Relaxed structures from a DFT study of Al(C2H5)3Br adsorbed on Al-terminated Al3Ta(110)

They can include metastable forms and reference structures, such as a clean host or a free molecule. Learned potentials proposed many of the starting structures, and made any amorphous part.

A slab (Al67BrC6H15Ta18), relaxed in rev-vdW-DF2 with the first 48 atoms held:
107
Lattice="10.8783 0 0 -2.7196 12.8247 0 0 0 27.5" pbc="T T F"
Al 1.36 2.138 6
Al 4.079 2.138 6
Al 6.799 2.138 6
Al 9.518 2.138 6
Al -1.36 6.412 6
Al 1.36 6.412 6
Al 4.079 6.412 6
Al 6.799 6.412 6
Al -1.36 10.687 6
Al 1.36 10.687 6
Al 4.079 10.687 6
Al 6.799 10.687 6
Al 0 0 7.36
Ta 2.72 0 7.36
Al 5.439 0 7.36
Ta 8.159 0 7.36
Ta 0 4.275 7.36
Al 2.72 4.275 7.36
Ta 5.439 4.275 7.36
Al 8.159 4.275 7.36
Al 0 8.55 7.36
Ta 2.72 8.55 7.36
Al 5.439 8.55 7.36
Ta 8.159 8.55 7.36
Al 1.36 2.138 8.72
Al 4.079 2.138 8.72
Al 6.799 2.138 8.72
Al 9.518 2.138 8.72
Al -1.36 6.412 8.72
Al 1.36 6.412 8.72
Al 4.079 6.412 8.72
Al 6.799 6.412 8.72
Al -1.36 10.687 8.72
Al 1.36 10.687 8.72
Al 4.079 10.687 8.72
Al 6.799 10.687 8.72
Ta 0 0 10.079
Al 2.72 0 10.079
Ta 5.439 0 10.079
Al 8.159 0 10.079
Al 0 4.275 10.079
Ta 2.72 4.275 10.079
Al 5.439 4.275 10.079
Ta 8.159 4.275 10.079
Ta 0 8.55 10.079
Al 2.72 8.55 10.079
Ta 5.439 8.55 10.079
Al 8.159 8.55 10.079
Al 1.359 2.139 11.388
Al 4.08 2.14 11.396
Al 6.802 2.135 11.422
Al 9.518 2.134 11.433
Al 1.361 6.415 11.415
Al 4.08 6.416 11.412
Al 6.801 6.409 11.416
Al 9.516 6.408 11.417
Al -1.363 10.684 11.415
Al 1.36 10.684 11.414
Al 4.078 10.689 11.417
Al 6.8 10.689 11.415
Ta 2.716 0.002 12.781
Ta 8.157 0.012 12.773
Ta 0.006 4.259 12.777
Ta 5.437 4.267 12.782
Ta 8.159 8.546 12.796
Ta 2.719 8.551 12.791
Al 5.44 0.011 13.006
Al 10.871 0.019 12.996
Al 8.162 4.226 13.041
Al 2.721 4.29 12.986
Al 0 8.547 13.007
Al 5.439 8.553 13.011
Al 4.064 2.148 14.018
Al 1.375 2.151 14.009
Al 6.775 2.118 14.127
Al -1.357 6.396 14.057
Al 1.355 6.401 14.055
Al 4.082 6.405 14.053
Al 6.8 6.399 14.054
Al -1.364 10.692 14.055
Al 1.361 10.691 14.055
Al 4.085 10.702 14.056
Al 6.791 10.705 14.056
Al 9.526 2.107 14.181
H 6.846 1.116 16.113
H 6.972 2.966 16.139
H 4.439 2.304 16.36
Br 10.083 1.919 16.657
C 6.631 2.05 16.674
C 5.197 2.149 17.167
H 8.903 4.859 17.304
H 5.951 11.851 17.296
H 7.151 4.969 17.563
H 4.2 11.884 17.56
H 4.895 1.233 17.697
H 5.065 3 17.855
C 8.124 4.926 18.084
C 5.174 11.845 18.08
Al 8.004 1.972 18.173
H 8.257 5.899 18.588
H 5.227 10.864 18.581
C 8.065 0.199 19.052
C 8.197 3.736 19.056
H 9.017 0.092 19.602
H 9.152 3.766 19.611
H 7.279 0.158 19.829
H 7.412 3.839 19.829

A slab (Al67BrC6H15Ta18), relaxed in rev-vdW-DF2 with the first 48 atoms held:
107
Lattice="10.8783 0 0 -2.7196 12.8247 0 0 0 27.5" pbc="T T F"
Al 1.36 2.138 6
Al 4.079 2.138 6
Al 6.799 2.138 6
Al 9.518 2.138 6
Al -1.36 6.412 6
Al 1.36 6.412 6
Al 4.079 6.412 6
Al 6.799 6.412 6
Al -1.36 10.687 6
Al 1.36 10.687 6
Al 4.079 10.687 6
Al 6.799 10.687 6
Al 0 0 7.36
Ta 2.72 0 7.36
Al 5.439 0 7.36
Ta 8.159 0 7.36
Ta 0 4.275 7.36
Al 2.72 4.275 7.36
Ta 5.439 4.275 7.36
Al 8.159 4.275 7.36
Al 0 8.55 7.36
Ta 2.72 8.55 7.36
Al 5.439 8.55 7.36
Ta 8.159 8.55 7.36
Al 1.36 2.138 8.72
Al 4.079 2.138 8.72
Al 6.799 2.138 8.72
Al 9.518 2.138 8.72
Al -1.36 6.412 8.72
Al 1.36 6.412 8.72
Al 4.079 6.412 8.72
Al 6.799 6.412 8.72
Al -1.36 10.687 8.72
Al 1.36 10.687 8.72
Al 4.079 10.687 8.72
Al 6.799 10.687 8.72
Ta 0 0 10.079
Al 2.72 0 10.079
Ta 5.439 0 10.079
Al 8.159 0 10.079
Al 0 4.275 10.079
Ta 2.72 4.275 10.079
Al 5.439 4.275 10.079
Ta 8.159 4.275 10.079
Ta 0 8.55 10.079
Al 2.72 8.55 10.079
Ta 5.439 8.55 10.079
Al 8.159 8.55 10.079
Al 1.357 2.14 11.421
Al 4.079 2.135 11.396
Al 6.8 2.135 11.389
Al 9.519 2.141 11.434
Al -1.36 6.411 11.416
Al 1.361 6.41 11.418
Al 4.079 6.415 11.414
Al 6.802 6.415 11.415
Al -1.362 10.69 11.415
Al 1.36 10.683 11.412
Al 4.079 10.684 11.415
Al 6.802 10.691 11.416
Ta 2.722 0.007 12.779
Ta 8.153 0.015 12.777
Ta 0.003 4.261 12.775
Ta 5.443 4.273 12.781
Ta 2.721 8.548 12.791
Ta 8.159 8.554 12.796
Al -0.004 0.048 13.038
Al 2.72 4.263 13.008
Al 8.166 4.256 12.997
Al 0 8.546 13.01
Al 5.44 8.553 13.007
Al 2.718 12.809 12.985
Al 4.095 2.126 14.017
Al 6.784 2.122 14.009
Al 1.384 2.153 14.126
Al -1.352 6.395 14.058
Al 1.355 6.397 14.058
Al 4.078 6.408 14.055
Al 6.803 6.407 14.055
Al -1.36 10.7 14.053
Al 1.358 10.695 14.053
Al 4.085 10.699 14.055
Al 6.796 10.704 14.056
Al 9.51 2.166 14.183
H 1.176 1.252 16.1
H 1.323 3.099 16.155
H 3.72 1.899 16.35
C 1.526 2.139 16.675
Br 8.96 2.367 16.66
H 7.354 12.18 17.094
C 2.959 2 17.162
H -1.78 12.001 17.361
H -0.407 5.165 17.497
H 3.085 1.104 17.791
H 3.263 2.876 17.756
H 1.338 5.056 17.777
C 8.121 12.035 17.875
Al 0.153 2.148 18.173
C 0.359 5.092 18.287
H 7.956 11.033 18.306
C 10.791 0.331 18.928
H 0.331 6.037 18.855
C 0.137 3.855 19.175
H 9.831 0.286 19.473
H 0.688 0.153 19.695
H -0.817 3.955 19.723
H 0.916 3.815 19.959

A slab (Al67BrC6H15Ta18), relaxed in rev-vdW-DF2 with the first 48 atoms held:
107
Lattice="10.8783 0 0 -2.7196 12.8247 0 0 0 27.5" pbc="T T F"
Al 1.36 2.138 6
Al 4.079 2.138 6
Al 6.799 2.138 6
Al 9.518 2.138 6
Al -1.36 6.412 6
Al 1.36 6.412 6
Al 4.079 6.412 6
Al 6.799 6.412 6
Al -1.36 10.687 6
Al 1.36 10.687 6
Al 4.079 10.687 6
Al 6.799 10.687 6
Al 0 0 7.36
Ta 2.72 0 7.36
Al 5.439 0 7.36
Ta 8.159 0 7.36
Ta 0 4.275 7.36
Al 2.72 4.275 7.36
Ta 5.439 4.275 7.36
Al 8.159 4.275 7.36
Al 0 8.55 7.36
Ta 2.72 8.55 7.36
Al 5.439 8.55 7.36
Ta 8.159 8.55 7.36
Al 1.36 2.138 8.72
Al 4.079 2.138 8.72
Al 6.799 2.138 8.72
Al 9.518 2.138 8.72
Al -1.36 6.412 8.72
Al 1.36 6.412 8.72
Al 4.079 6.412 8.72
Al 6.799 6.412 8.72
Al -1.36 10.687 8.72
Al 1.36 10.687 8.72
Al 4.079 10.687 8.72
Al 6.799 10.687 8.72
Ta 0 0 10.079
Al 2.72 0 10.079
Ta 5.439 0 10.079
Al 8.159 0 10.079
Al 0 4.275 10.079
Ta 2.72 4.275 10.079
Al 5.439 4.275 10.079
Ta 8.159 4.275 10.079
Ta 0 8.55 10.079
Al 2.72 8.55 10.079
Ta 5.439 8.55 10.079
Al 8.159 8.55 10.079
Al 1.359 2.139 11.389
Al 4.08 2.14 11.396
Al 6.802 2.135 11.422
Al 9.518 2.134 11.434
Al 1.36 6.415 11.415
Al 4.08 6.417 11.412
Al 6.801 6.41 11.416
Al 9.516 6.408 11.416
Al -1.363 10.684 11.415
Al 1.36 10.684 11.414
Al 4.078 10.689 11.418
Al 6.799 10.689 11.416
Ta 2.716 0.002 12.781
Ta 8.156 0.014 12.774
Ta 0.006 4.259 12.778
Ta 5.437 4.268 12.78
Ta 8.158 8.546 12.796
Ta 2.719 8.552 12.791
Al 5.439 0.012 13.008
Al 10.871 0.019 12.996
Al 8.162 4.226 13.039
Al 2.721 4.29 12.985
Al -0.001 8.547 13.007
Al 5.439 8.554 13.011
Al 4.064 2.15 14.018
Al 1.375 2.152 14.01
Al 6.775 2.122 14.126
Al -1.357 6.396 14.056
Al 1.355 6.401 14.055
Al 4.081 6.405 14.053
Al 6.8 6.4 14.053
Al -1.364 10.693 14.055
Al 1.361 10.692 14.055
Al 4.084 10.703 14.058
Al 6.791 10.705 14.057
Al 9.527 2.107 14.183
H 6.827 1.161 16.141
H 7 3.007 16.113
H 4.445 2.395 16.356
Br 10.081 1.899 16.658
C 6.636 2.116 16.674
C 5.205 2.267 17.165
H 8.952 4.894 17.181
H 5.869 11.895 17.414
H 7.205 5.051 17.45
H 4.888 1.385 17.742
H 4.121 11.985 17.683
H 5.094 3.153 17.81
C 8.182 5.009 17.965
Al 8.007 2.064 18.174
C 5.096 11.94 18.2
H 8.338 5.999 18.427
H 5.125 10.979 18.74
C 8.24 3.858 18.984
C 8.024 0.327 19.125
H 9.199 3.892 19.53
H 8.974 0.217 19.677
H 7.463 4.008 19.757
H 7.238 0.34 19.903

A slab (Al67BrC6H15Ta18), relaxed in rev-vdW-DF2 with the first 48 atoms held:
107
Lattice="10.8783 0 0 -2.7196 12.8247 0 0 0 27.5" pbc="T T F"
Al 1.36 2.138 6
Al 4.079 2.138 6
Al 6.799 2.138 6
Al 9.518 2.138 6
Al -1.36 6.412 6
Al 1.36 6.412 6
Al 4.079 6.412 6
Al 6.799 6.412 6
Al -1.36 10.687 6
Al 1.36 10.687 6
Al 4.079 10.687 6
Al 6.799 10.687 6
Al 0 0 7.36
Ta 2.72 0 7.36
Al 5.439 0 7.36
Ta 8.159 0 7.36
Ta 0 4.275 7.36
Al 2.72 4.275 7.36
Ta 5.439 4.275 7.36
Al 8.159 4.275 7.36
Al 0 8.55 7.36
Ta 2.72 8.55 7.36
Al 5.439 8.55 7.36
Ta 8.159 8.55 7.36
Al 1.36 2.138 8.72
Al 4.079 2.138 8.72
Al 6.799 2.138 8.72
Al 9.518 2.138 8.72
Al -1.36 6.412 8.72
Al 1.36 6.412 8.72
Al 4.079 6.412 8.72
Al 6.799 6.412 8.72
Al -1.36 10.687 8.72
Al 1.36 10.687 8.72
Al 4.079 10.687 8.72
Al 6.799 10.687 8.72
Ta 0 0 10.079
Al 2.72 0 10.079
Ta 5.439 0 10.079
Al 8.159 0 10.079
Al 0 4.275 10.079
Ta 2.72 4.275 10.079
Al 5.439 4.275 10.079
Ta 8.159 4.275 10.079
Ta 0 8.55 10.079
Al 2.72 8.55 10.079
Ta 5.439 8.55 10.079
Al 8.159 8.55 10.079
Al 1.359 2.135 11.396
Al 4.082 2.14 11.418
Al 6.798 2.14 11.436
Al 9.517 2.135 11.393
Al 1.361 6.415 11.416
Al 4.079 6.412 11.416
Al 6.8 6.41 11.414
Al 9.517 6.414 11.413
Al -1.36 10.683 11.414
Al 1.362 10.691 11.415
Al 4.077 10.692 11.417
Al 6.799 10.684 11.414
Ta 2.716 0.01 12.786
Ta 8.164 0.014 12.78
Ta -0.002 4.271 12.784
Ta 5.436 4.263 12.769
Ta 8.161 8.545 12.792
Ta 2.719 8.554 12.795
Al 5.445 0.045 13.04
Al 2.721 4.266 12.996
Al 8.15 4.253 13
Al 0.001 8.55 13.004
Al 5.439 8.547 13.016
Al 8.159 12.809 12.985
Al 1.342 2.126 14.021
Al 9.529 2.123 14.015
Al 4.054 2.153 14.109
Al 1.364 6.408 14.057
Al 4.088 6.395 14.058
Al 6.793 6.394 14.053
Al 9.516 6.407 14.052
Al -1.36 10.691 14.054
Al 1.363 10.698 14.053
Al 4.085 10.703 14.056
Al 6.793 10.697 14.055
Al 6.799 2.167 14.194
H 3.845 3.263 15.919
H 4.275 1.524 16.341
H 1.715 1.797 16.5
Br 7.255 2.26 16.681
C 3.821 2.472 16.705
H 7.318 5.43 16.742
H 4.774 5.513 16.852
C 2.411 2.26 17.238
H 1.951 3.211 17.549
H 6.767 6.938 17.516
C 6.78 5.838 17.618
C 5.375 5.231 17.743
Al 5.228 3.254 17.947
H 2.411 1.587 18.109
H 7.407 5.603 18.493
H 4.853 5.699 18.599
H 6.185 0.402 19.05
H 4.421 0.446 19.17
C 5.35 0.809 19.641
C 5.396 2.345 19.696
H 6.324 2.675 20.197
H 4.577 2.719 20.342
H 5.403 0.346 20.64
